Relaxed structures from a DFT study of these cases:
- rutile TiO2 with 1 Sc for Ti and 1 F for O in 16 formula units; lowest arrangement found, stress-free
- anatase TiO2 with 1 Sc for Ti and 1 F for O in 16 formula units; lowest arrangement found, stress-free
- α-PbO2-type TiO2 with 1 Sc for Ti and 1 F for O in 16 formula units; lowest arrangement found, stress-free

They can include metastable forms, forms that only their symmetry keeps from distorting, and reference structures, such as a clean host or a free molecule. Many lattices were held, and may come from another functional. Learned potentials proposed many of the starting structures, and made any amorphous part.

A crystal, started in the rutile structure (ScTi15O31F), loosely relaxed in PBEsol with the lattice free:
{"group": "Cm", "cell": {"a": 11.829, "b": 12.998, "c": 8.817, "beta": 132.08}, "sites": [["F", "2a", 0.1532, 0.5, 0.8075], ["O", "2a", 0.098, 0, 0.2089], ["O", "2a", 0.1023, 0.5, 0.2034], ["O", "2a", 0.1615, 0, 0.8015], ["O", "2a", 0.3499, 0.5, 0.2012], ["O", "2a", 0.3599, 0, 0.2015], ["O", "2a", 0.3933, 0.5, 0.8084], ["O", "2a", 0.4093, 0, 0.812], ["O", "4b", 0.1007, 0.2506, 0.6995], ["O", "4b", 0.1276, 0.4025, 0.5059], ["O", "4b", 0.1281, 0.1585, 0.0051], ["O", "4b", 0.1282, 0.3505, 0.0036], ["O", "4b", 0.1286, 0.0979, 0.5047], ["O", "4b", 0.1563, 0.2513, 0.3109], ["O", "4b", 0.3509, 0.2491, 0.7002], ["O", "4b", 0.3777, 0.097, 0.5029], ["O", "4b", 0.3777, 0.1523, 0.0049], ["O", "4b", 0.3786, 0.3481, 0.0057], ["O", "4b", 0.3808, 0.4029, 0.5108], ["O", "4b", 0.4056, 0.2512, 0.3108], ["Sc", "2a", 0.1257, 0, 0.9993], ["Ti", "2a", 0.0056, 0, 0.508], ["Ti", "2a", 0.1328, 0.5, 0.0293], ["Ti", "2a", 0.2599, 0.5, 0.5244], ["Ti", "2a", 0.2622, 0, 0.5151], ["Ti", "2a", 0.3737, 0, 0.9946], ["Ti", "2a", 0.3939, 0.5, 0.0277], ["Ti", "2a", 0.4923, 0, 0.4788], ["Ti", "4b", 0.1224, 0.2478, 0.4988], ["Ti", "4b", 0.2479, 0.2513, 0.9957], ["Ti", "4b", 0.3727, 0.2518, 0.4991], ["Ti", "4b", 0.4985, 0.2494, 0.9959]]}

A crystal, started in the rutile structure (ScTi15O31F), loosely relaxed in PBEsol with the lattice free:
{"group": "Fmm2", "cell": {"a": 11.852, "b": 12.936, "c": 13.121}, "sites": [["F", "4a", 0, 0, 0.3445], ["O", "4a", 0, 0, 0.1528], ["O", "4a", 0, 0, 0.6589], ["O", "4a", 0, 0, 0.849], ["O", "8b", 0.25, 0.25, 0.0979], ["O", "8b", 0.25, 0.25, 0.4012], ["O", "8c", 0, 0.2471, 0.5972], ["O", "8c", 0, 0.2478, 0.4024], ["O", "8d", 0.248, 0, 0.651], ["O", "8d", 0.2488, 0, 0.344], ["O", "16e", 0.1233, 0.098, 0.9996], ["O", "16e", 0.1244, 0.1512, 0.2493], ["O", "16e", 0.1248, 0.1525, 0.7513], ["O", "16e", 0.1346, 0.1001, 0.4981], ["Sc", "4a", 0, 0, 0.5047], ["Ti", "4a", 0, 0, 0.0024], ["Ti", "8b", 0.25, 0.25, 0.2584], ["Ti", "8c", 0, 0.249, 0.2585], ["Ti", "8d", 0.1214, 0, 0.7527], ["Ti", "8d", 0.1341, 0, 0.2367], ["Ti", "8d", 0.2499, 0, 0.9906], ["Ti", "16e", 0.1254, 0.2488, 0.5059]]}

A crystal, started in the rutile structure (ScTi15O31F), loosely relaxed in PBEsol with the lattice free:
{"group": "Fmm2", "cell": {"a": 11.85, "b": 12.937, "c": 13.134}, "sites": [["F", "4a", 0, 0, 0.0262], ["O", "4a", 0, 0, 0.2171], ["O", "4a", 0, 0, 0.5335], ["O", "4a", 0, 0, 0.7236], ["O", "8b", 0.25, 0.25, 0.2783], ["O", "8b", 0.25, 0.25, 0.4751], ["O", "8c", 0, 0.247, 0.279], ["O", "8c", 0, 0.2472, 0.4738], ["O", "8d", 0.2484, 0, 0.7248], ["O", "8d", 0.2489, 0, 0.032], ["O", "16e", 0.1224, 0.0978, 0.8774], ["O", "16e", 0.1244, 0.1515, 0.125], ["O", "16e", 0.1248, 0.1523, 0.6267], ["O", "16e", 0.1356, 0.1001, 0.3771], ["Sc", "4a", 0, 0, 0.3748], ["Ti", "4a", 0, 0, 0.8653], ["Ti", "8b", 0.25, 0.25, 0.1176], ["Ti", "8c", 0, 0.2491, 0.1174], ["Ti", "8d", 0.1237, 0, 0.6233], ["Ti", "8d", 0.1329, 0, 0.1377], ["Ti", "8d", 0.2464, 0, 0.8843], ["Ti", "16e", 0.1255, 0.2473, 0.3701]]}

A crystal, started in the rutile structure (ScTi15O31F), relaxed in PBEsol with the lattice free:
{"group": "Cm", "cell": {"a": 11.825, "b": 13.002, "c": 8.809, "beta": 132.11}, "sites": [["F", "2a", 0.0938, 0.5, 0.6998], ["O", "2a", 0.0987, 0, 0.698], ["O", "2a", 0.1473, 0, 0.3014], ["O", "2a", 0.1593, 0.5, 0.2966], ["O", "2a", 0.3465, 0, 0.6936], ["O", "2a", 0.3549, 0.5, 0.6971], ["O", "2a", 0.3881, 0, 0.2973], ["O", "2a", 0.4052, 0.5, 0.3069], ["O", "4b", 0.0975, 0.2491, 0.1948], ["O", "4b", 0.1228, 0.098, 0.9978], ["O", "4b", 0.1247, 0.4025, 0.9964], ["O", "4b", 0.1247, 0.3422, 0.5003], ["O", "4b", 0.1248, 0.1503, 0.5002], ["O", "4b", 0.1527, 0.2485, 0.805], ["O", "4b", 0.3472, 0.2508, 0.1949], ["O", "4b", 0.3708, 0.403, 0.9941], ["O", "4b", 0.3748, 0.3474, 0.5005], ["O", "4b", 0.3765, 0.1511, 0.5008], ["O", "4b", 0.3771, 0.0971, 0.0038], ["O", "4b", 0.4018, 0.2487, 0.8045], ["Sc", "2a", 0.1188, 0.5, 0.4865], ["Ti", "2a", 0.0018, 0.5, 0.0002], ["Ti", "2a", 0.1311, 0, 0.5187], ["Ti", "2a", 0.2513, 0, 0.0074], ["Ti", "2a", 0.2622, 0.5, 0.0262], ["Ti", "2a", 0.3517, 0, 0.4774], ["Ti", "2a", 0.3741, 0.5, 0.5026], ["Ti", "2a", 0.4898, 0.5, 0.9857], ["Ti", "4b", 0.1184, 0.2489, 0.9977], ["Ti", "4b", 0.2458, 0.249, 0.4987], ["Ti", "4b", 0.3692, 0.2485, 0.9994], ["Ti", "4b", 0.4963, 0.2502, 0.4988]]}

A crystal, started in the rutile structure (ScTi15O31F), relaxed in r2SCAN+rVV10 with the lattice free:
{"group": "Cm", "cell": {"a": 11.866, "b": 12.983, "c": 8.813, "beta": 132.27}, "sites": [["F", "2a", 0.093, 0.5, 0.6999], ["O", "2a", 0.0981, 0, 0.698], ["O", "2a", 0.1467, 0, 0.3015], ["O", "2a", 0.1582, 0.5, 0.2961], ["O", "2a", 0.3457, 0, 0.6938], ["O", "2a", 0.3543, 0.5, 0.6973], ["O", "2a", 0.3873, 0, 0.2971], ["O", "2a", 0.4041, 0.5, 0.3066], ["O", "4b", 0.0966, 0.2491, 0.1948], ["O", "4b", 0.1222, 0.098, 0.998], ["O", "4b", 0.1238, 0.1502, 0.5], ["O", "4b", 0.1239, 0.4025, 0.9957], ["O", "4b", 0.1242, 0.3421, 0.5006], ["O", "4b", 0.1521, 0.2483, 0.8051], ["O", "4b", 0.3463, 0.2509, 0.1947], ["O", "4b", 0.3699, 0.4029, 0.9937], ["O", "4b", 0.3737, 0.3474, 0.5005], ["O", "4b", 0.3758, 0.1511, 0.5013], ["O", "4b", 0.3765, 0.0971, 0.0041], ["O", "4b", 0.4013, 0.2486, 0.8049], ["Sc", "2a", 0.1183, 0.5, 0.4866], ["Ti", "2a", 0.0028, 0.5, 0], ["Ti", "2a", 0.1309, 0, 0.5182], ["Ti", "2a", 0.2519, 0, 0.0062], ["Ti", "2a", 0.2627, 0.5, 0.0256], ["Ti", "2a", 0.3514, 0, 0.4768], ["Ti", "2a", 0.3737, 0.5, 0.5024], ["Ti", "2a", 0.491, 0.5, 0.9857], ["Ti", "4b", 0.1222, 0.2488, 0.9979], ["Ti", "4b", 0.2474, 0.2492, 0.4991], ["Ti", "4b", 0.3731, 0.2487, 0.9998], ["Ti", "4b", 0.4981, 0.2504, 0.4993]]}

A crystal, started in the rutile structure (ScTi15O31F), relaxed in LDA with the lattice free:
{"group": "Cm", "cell": {"a": 11.74, "b": 12.888, "c": 8.734, "beta": 132.19}, "sites": [["F", "2a", 0.0929, 0.5, 0.6999], ["O", "2a", 0.0982, 0, 0.6985], ["O", "2a", 0.1458, 0, 0.3009], ["O", "2a", 0.1581, 0.5, 0.2957], ["O", "2a", 0.3461, 0, 0.694], ["O", "2a", 0.3541, 0.5, 0.6972], ["O", "2a", 0.3872, 0, 0.2971], ["O", "2a", 0.4041, 0.5, 0.3063], ["O", "4b", 0.0968, 0.2491, 0.1951], ["O", "4b", 0.1221, 0.0981, 0.9979], ["O", "4b", 0.1237, 0.4023, 0.9954], ["O", "4b", 0.1238, 0.1501, 0.4999], ["O", "4b", 0.1243, 0.3425, 0.5006], ["O", "4b", 0.1519, 0.2483, 0.8047], ["O", "4b", 0.3465, 0.2508, 0.195], ["O", "4b", 0.3697, 0.4027, 0.9935], ["O", "4b", 0.3738, 0.3476, 0.5003], ["O", "4b", 0.3759, 0.1509, 0.5014], ["O", "4b", 0.3764, 0.0973, 0.0037], ["O", "4b", 0.401, 0.2487, 0.8043], ["Sc", "2a", 0.1182, 0.5, 0.4863], ["Ti", "2a", 0.0015, 0.5, 0.9997], ["Ti", "2a", 0.1299, 0, 0.5167], ["Ti", "2a", 0.2514, 0, 0.0059], ["Ti", "2a", 0.2613, 0.5, 0.0241], ["Ti", "2a", 0.3521, 0, 0.4782], ["Ti", "2a", 0.374, 0.5, 0.5027], ["Ti", "2a", 0.4911, 0.5, 0.9866], ["Ti", "4b", 0.1229, 0.249, 0.9986], ["Ti", "4b", 0.2482, 0.2492, 0.5], ["Ti", "4b", 0.3735, 0.249, 0.0002], ["Ti", "4b", 0.4986, 0.2503, 0.4999]]}

A crystal, started in the columbite structure (1 F, 31 O, 1 Sc and 15 Ti atoms), loosely relaxed in PBEsol with the lattice free:
48
Lattice="4.567 5.5198 0.002 4.5466 -5.5029 -0.0071 0.0056 -0.0082 -9.8156" pbc="T T T"
O 8.144 -0.606 -9.525
O 3.322 -3.438 -9.416
O 3.516 -0.696 -9.415
O 3.333 2.031 -9.437
Ti 4.444 -4.738 -8.696
Ti 2.285 -1.826 -8.573
Sc 6.85 -1.815 -8.608
Ti 4.574 0.928 -8.562
O 1.043 -0.688 -7.765
O 5.806 2.089 -7.762
F 5.756 -3.464 -7.74
O 5.507 -0.617 -7.703
O 3.322 -2.131 -6.968
O 8.065 0.621 -7.005
O 3.485 0.655 -6.944
O 3.366 3.346 -6.862
Ti 4.565 -0.979 -6.141
Ti 6.834 1.77 -6.138
Ti 4.567 4.518 -6.122
Ti 2.382 1.779 -5.982
O 5.812 -2.117 -5.311
O 1.046 0.643 -5.311
O 5.608 0.65 -5.289
O 5.823 3.39 -5.307
O 3.318 -3.424 -4.53
O 3.517 -0.662 -4.498
O 8.079 -0.662 -4.512
O 3.35 2.071 -4.456
Ti 4.58 -4.543 -3.7
Ti 2.327 -1.822 -3.711
Ti 6.845 -1.778 -3.665
Ti 4.623 0.908 -3.62
O 5.811 -3.422 -2.888
O 1.067 -0.665 -2.889
O 5.605 -0.659 -2.851
O 5.814 2.085 -2.835
O 3.317 -2.123 -2.068
O 3.538 0.64 -2.054
O 8.097 0.659 -2.082
O 3.347 3.4 -2.07
Ti 4.641 4.514 -1.306
Ti 4.532 -0.999 -1.199
Ti 2.289 1.776 -1.223
Ti 6.852 1.757 -1.225
O 5.752 -2.162 -0.496
O 1.078 0.625 -0.413
O 5.625 0.617 -0.372
O 5.817 3.391 -0.407

A crystal, started in the columbite structure (1 F, 31 O, 1 Sc and 15 Ti atoms), loosely relaxed in PBEsol with the lattice free:
48
Lattice="4.543 5.5004 0.0106 4.5773 -5.5288 0.012 -0.0244 0.0013 -9.7969" pbc="T T T"
O 3.311 -3.417 -9.399
O 3.497 -0.671 -9.399
O 8.058 -0.668 -9.393
O 3.309 2.103 -9.385
Ti 4.536 -4.55 -8.567
Ti 6.816 -1.805 -8.564
Ti 2.31 -1.78 -8.47
Ti 4.52 0.968 -8.542
O 5.793 -3.429 -7.751
O 1.018 -0.658 -7.787
O 5.586 -0.673 -7.722
O 5.774 2.098 -7.739
O 3.51 0.637 -6.954
O 3.284 3.407 -6.966
O 3.323 -2.104 -6.93
O 8.054 0.636 -6.946
Ti 4.604 -0.98 -6.078
Ti 2.28 1.79 -6.147
Ti 6.817 1.762 -6.093
Ti 4.518 4.527 -6.127
O 1.085 0.606 -5.424
O 5.777 -2.156 -5.257
O 5.574 0.609 -5.283
O 5.741 3.393 -5.296
O 3.215 -3.362 -4.537
O 3.512 -0.663 -4.48
O 8.06 -0.713 -4.519
O 3.315 2.07 -4.501
Sc 4.623 -4.566 -3.742
Ti 2.264 -1.823 -3.707
Ti 4.515 0.939 -3.66
Ti 6.841 -1.827 -3.614
O 5.907 -3.363 -2.771
O 1.046 -0.69 -2.799
O 5.611 -0.667 -2.827
O 5.781 2.062 -2.8
O 3.338 -2.144 -2.06
O 3.524 0.631 -2.032
F 8.008 0.616 -1.978
O 3.349 3.442 -2.027
Ti 4.551 -1.007 -1.223
Ti 2.278 1.793 -1.222
Ti 4.605 4.502 -1.168
Ti 6.702 1.889 -1.132
O 5.811 -2.112 -0.374
O 5.598 0.637 -0.382
O 1.015 0.65 -0.428
O 5.792 3.367 -0.35

A crystal, started in the columbite structure (1 F, 31 O, 1 Sc and 15 Ti atoms), loosely relaxed in PBEsol with the lattice free:
48
Lattice="4.5483 5.5044 -0.0154 4.5677 -5.5205 -0.0086 0.0259 0.006 -9.8171" pbc="T T T"
O 8.2 -0.598 -9.478
O 3.365 -3.404 -9.41
O 3.561 -0.662 -9.413
O 3.366 2.059 -9.429
Ti 4.681 0.936 -8.7
Ti 4.559 -4.585 -8.609
Ti 2.321 -1.787 -8.562
Sc 6.85 -1.81 -8.582
O 5.822 2.092 -7.775
O 5.799 -3.459 -7.696
O 1.079 -0.671 -7.731
O 5.486 -0.569 -7.675
O 8.069 0.614 -6.989
O 3.333 -2.096 -6.94
F 3.453 0.676 -6.934
O 3.365 3.361 -6.847
Ti 4.597 -0.99 -6.09
Ti 6.842 1.764 -6.138
Ti 2.157 1.923 -6.053
Ti 4.56 4.535 -6.141
O 5.798 -2.12 -5.265
O 1.044 0.663 -5.283
O 5.577 0.653 -5.311
O 5.809 3.392 -5.309
O 3.335 -3.423 -4.52
O 8.085 -0.671 -4.506
O 3.512 -0.638 -4.509
O 3.317 2.101 -4.468
Ti 4.586 -4.54 -3.669
Ti 2.261 -1.78 -3.699
Ti 4.539 0.966 -3.671
Ti 6.912 -1.781 -3.592
O 5.83 -3.426 -2.865
O 5.613 -0.66 -2.855
O 1.066 -0.644 -2.855
O 5.809 2.094 -2.853
O 3.325 -2.12 -2.068
O 3.539 0.651 -2.054
O 8.095 0.657 -2.075
O 3.351 3.416 -2.034
Ti 6.899 1.823 -1.282
Ti 4.573 -0.999 -1.245
Ti 2.303 1.784 -1.205
Ti 4.613 4.562 -1.187
O 5.769 -2.15 -0.502
O 5.649 0.628 -0.396
O 1.083 0.652 -0.387
O 5.82 3.393 -0.401

A crystal, started in the columbite structure (1 F, 31 O, 1 Sc and 15 Ti atoms), loosely relaxed in PBEsol with the lattice free:
48
Lattice="4.5493 5.504 0.004 4.5685 -5.5199 0.0127 -0.018 0.0078 -9.8128" pbc="T T T"
O 8.078 -0.666 -9.458
O 3.327 2.134 -9.485
O 3.335 -3.388 -9.425
O 3.556 -0.641 -9.393
Ti 6.954 -1.914 -8.697
Ti 4.524 1.008 -8.662
Ti 4.576 -4.537 -8.61
Ti 2.305 -1.775 -8.625
O 5.798 -3.394 -7.816
F 5.632 -0.673 -7.821
O 1.04 -0.649 -7.793
O 5.783 2.081 -7.802
O 3.308 -2.088 -6.998
O 8.073 0.642 -7.01
O 3.526 0.655 -7.024
O 3.306 3.429 -7.04
Ti 2.274 1.802 -6.174
Ti 6.823 1.762 -6.189
Ti 4.582 4.537 -6.176
Ti 4.462 -0.957 -6.057
O 5.619 0.593 -5.456
O 5.762 -2.101 -5.37
O 1.026 0.64 -5.366
O 5.761 3.374 -5.311
O 3.317 -3.437 -4.553
O 3.483 -0.701 -4.553
O 3.216 2.169 -4.621
O 8.077 -0.654 -4.547
Ti 6.84 -1.813 -3.762
Ti 4.529 -4.569 -3.747
Sc 4.558 0.966 -3.701
Ti 2.233 -1.865 -3.644
O 5.789 -3.436 -2.906
O 1.046 -0.651 -2.896
O 5.627 -0.696 -2.85
O 5.891 2.16 -2.797
O 3.368 -2.102 -2.066
O 8.095 0.629 -2.079
O 3.336 3.381 -2.135
O 3.481 0.607 -1.98
Ti 2.23 1.77 -1.356
Ti 4.6 -0.963 -1.263
Ti 4.568 4.516 -1.285
Ti 6.891 1.779 -1.235
O 5.827 -2.108 -0.423
O 1.045 0.655 -0.439
O 5.63 0.651 -0.396
O 5.813 3.425 -0.411

A crystal, started in the columbite structure (1 F, 31 O, 1 Sc and 15 Ti atoms), loosely relaxed in PBEsol with the lattice free:
48
Lattice="4.5728 5.5234 0.0127 4.5498 -5.5044 0.0158 -0.0307 0.0027 -9.8123" pbc="T T T"
O 3.251 -3.399 -9.416
O 3.487 -0.641 -9.405
O 8.027 -0.645 -9.407
O 3.28 2.098 -9.415
Ti 2.157 -1.775 -8.721
Ti 4.493 -4.53 -8.572
Ti 6.816 -1.793 -8.564
Ti 4.545 0.999 -8.581
O 1.048 -0.618 -7.872
O 5.716 -3.404 -7.75
O 5.558 -0.628 -7.733
O 5.775 2.154 -7.717
F 3.335 -2.06 -6.97
O 8.029 0.738 -6.973
O 3.205 3.352 -7.02
O 3.5 0.656 -6.949
Ti 2.274 1.818 -6.175
Ti 4.657 -0.825 -6.055
Sc 4.549 4.572 -6.13
Ti 6.789 1.801 -6.05
O 5.773 -2.059 -5.288
O 5.593 0.646 -5.266
O 1.05 0.699 -5.278
O 5.919 3.36 -5.266
O 3.335 -3.406 -4.509
O 3.515 -0.624 -4.493
O 3.328 2.131 -4.521
O 8.011 -0.595 -4.39
Ti 4.58 -4.539 -3.692
Ti 2.285 -1.79 -3.688
Ti 6.829 -1.758 -3.65
Ti 4.484 1.002 -3.583
O 1.028 -0.665 -2.863
O 5.783 -3.407 -2.826
O 5.568 -0.634 -2.821
O 5.793 2.105 -2.828
O 3.314 3.419 -2.052
O 3.311 -2.112 -2.039
O 3.495 0.663 -2.032
O 8.078 0.667 -2.013
Ti 4.501 4.595 -1.264
Ti 4.537 -0.975 -1.209
Ti 2.212 1.811 -1.199
Ti 6.839 1.79 -1.229
O 5.776 -2.108 -0.394
O 1.016 0.661 -0.428
O 5.593 0.669 -0.373
O 5.778 3.434 -0.418

A crystal, started in the columbite structure (1 F, 31 O, 1 Sc and 15 Ti atoms), relaxed in PBEsol with the lattice free:
48
Lattice="4.5697 5.5243 0.0078 4.5385 -5.4984 0.0211 -0.0311 0.0119 -9.8093" pbc="T T T"
O 3.282 -3.406 -9.392
O 3.493 -0.629 -9.413
O 8.029 -0.644 -9.379
O 3.274 2.117 -9.401
Ti 6.702 -1.767 -8.709
Ti 4.539 -4.526 -8.552
Ti 2.273 -1.773 -8.57
Ti 4.522 1.002 -8.554
O 1.07 -0.601 -7.845
O 5.573 -0.636 -7.755
O 5.763 -3.375 -7.725
O 5.751 2.148 -7.708
O 8.052 0.712 -6.96
F 3.28 3.374 -7.033
O 3.307 -2.074 -6.949
O 3.504 0.681 -6.94
Ti 4.545 -0.956 -6.113
Ti 2.205 1.752 -6.08
Ti 6.827 1.832 -6.098
Sc 4.602 4.612 -6.092
O 5.817 -2.088 -5.314
O 5.603 0.65 -5.297
O 1.073 0.654 -5.23
O 5.889 3.349 -5.217
O 3.346 -3.423 -4.477
O 3.528 -0.647 -4.501
O 3.344 2.131 -4.542
O 8.024 -0.597 -4.37
Ti 2.28 -1.797 -3.676
Ti 4.598 0.991 -3.696
Ti 4.496 -4.545 -3.573
Ti 6.844 -1.776 -3.646
O 5.791 -3.411 -2.815
O 1.042 -0.677 -2.823
O 5.583 -0.64 -2.842
O 5.807 2.09 -2.816
O 3.524 0.647 -2.065
O 3.325 -2.113 -2.029
O 8.073 0.666 -1.977
O 3.331 3.4 -2.041
Ti 4.484 -0.916 -1.266
Ti 2.268 1.765 -1.246
Ti 6.816 1.807 -1.159
Ti 4.567 4.529 -1.205
O 5.765 -2.093 -0.416
O 1.043 0.652 -0.418
O 5.596 0.667 -0.365
O 5.813 3.411 -0.379

A crystal, started in the columbite structure (1 F, 31 O, 1 Sc and 15 Ti atoms), loosely relaxed in r2SCAN+rVV10 with the lattice free:
48
Lattice="4.5651 5.5231 0.0084 4.5383 -5.5009 0.0204 -0.0311 0.0108 -9.8212" pbc="T T T"
O 3.284 -3.405 -9.405
O 3.489 -0.627 -9.425
O 8.023 -0.646 -9.392
O 3.276 2.119 -9.415
Ti 6.697 -1.77 -8.717
Ti 4.533 -4.531 -8.564
Ti 2.269 -1.772 -8.581
Ti 4.518 1.002 -8.565
O 1.073 -0.6 -7.85
O 5.575 -0.634 -7.761
O 5.756 -3.376 -7.735
O 5.74 2.153 -7.712
O 3.308 -2.08 -6.959
O 3.499 0.676 -6.951
O 8.041 0.701 -6.97
F 3.276 3.366 -7.046
Ti 4.543 -0.959 -6.121
Ti 2.202 1.75 -6.089
Ti 6.825 1.828 -6.106
Sc 4.596 4.6 -6.098
O 5.814 -2.093 -5.32
O 5.604 0.645 -5.3
O 1.076 0.65 -5.237
O 5.882 3.341 -5.216
O 3.347 2.137 -4.552
O 3.353 -3.418 -4.486
O 3.525 -0.643 -4.507
O 8.016 -0.597 -4.377
Ti 2.281 -1.798 -3.679
Ti 4.594 0.992 -3.701
Ti 4.496 -4.547 -3.581
Ti 6.84 -1.776 -3.65
O 5.788 -3.41 -2.818
O 1.046 -0.673 -2.825
O 5.584 -0.639 -2.841
O 5.801 2.092 -2.817
O 3.518 0.642 -2.07
O 3.329 -2.118 -2.033
O 8.066 0.659 -1.983
O 3.331 3.395 -2.045
Ti 4.485 -0.92 -1.266
Ti 2.267 1.762 -1.248
Ti 6.814 1.802 -1.162
Ti 4.565 4.526 -1.207
O 5.759 -2.101 -0.412
O 1.045 0.647 -0.416
O 5.597 0.66 -0.363
O 5.805 3.404 -0.377

A crystal, started in the columbite structure (1 F, 31 O, 1 Sc and 15 Ti atoms), loosely relaxed in LDA with the lattice free:
48
Lattice="4.5292 5.4649 0.0092 4.5069 -5.4464 0.0199 -0.0314 0.0095 -9.7375" pbc="T T T"
O 3.257 -3.374 -9.322
O 3.466 -0.625 -9.341
O 7.968 -0.641 -9.304
O 3.245 2.094 -9.332
Ti 6.649 -1.763 -8.641
Ti 4.503 -4.495 -8.491
Ti 2.252 -1.769 -8.504
Ti 4.486 0.979 -8.495
O 1.062 -0.594 -7.783
O 5.722 -3.342 -7.67
O 5.528 -0.632 -7.699
O 5.704 2.123 -7.651
F 3.248 3.331 -6.983
O 3.281 -2.062 -6.896
O 3.476 0.667 -6.888
O 7.985 0.69 -6.907
Ti 4.511 -0.943 -6.068
Ti 6.777 1.812 -6.052
Ti 2.186 1.734 -6.041
Sc 4.557 4.553 -6.045
O 5.773 -2.074 -5.277
O 5.557 0.635 -5.26
O 1.062 0.642 -5.189
O 5.835 3.308 -5.177
O 3.5 -0.638 -4.465
O 3.317 2.112 -4.513
O 3.322 -3.385 -4.445
O 7.961 -0.593 -4.337
Ti 4.557 0.973 -3.671
Ti 4.465 -4.512 -3.554
Ti 2.263 -1.787 -3.645
Ti 6.786 -1.773 -3.62
O 5.75 -3.377 -2.8
O 1.034 -0.667 -2.801
O 5.539 -0.635 -2.823
O 5.761 2.068 -2.795
O 3.496 0.638 -2.052
O 3.299 -2.098 -2.012
O 8.01 0.649 -1.959
O 3.3 3.361 -2.025
Ti 4.457 -0.902 -1.251
Ti 2.252 1.753 -1.238
Ti 6.768 1.792 -1.155
Ti 4.53 4.487 -1.193
O 5.72 -2.081 -0.417
O 1.032 0.641 -0.415
O 5.55 0.65 -0.366
O 5.763 3.37 -0.372
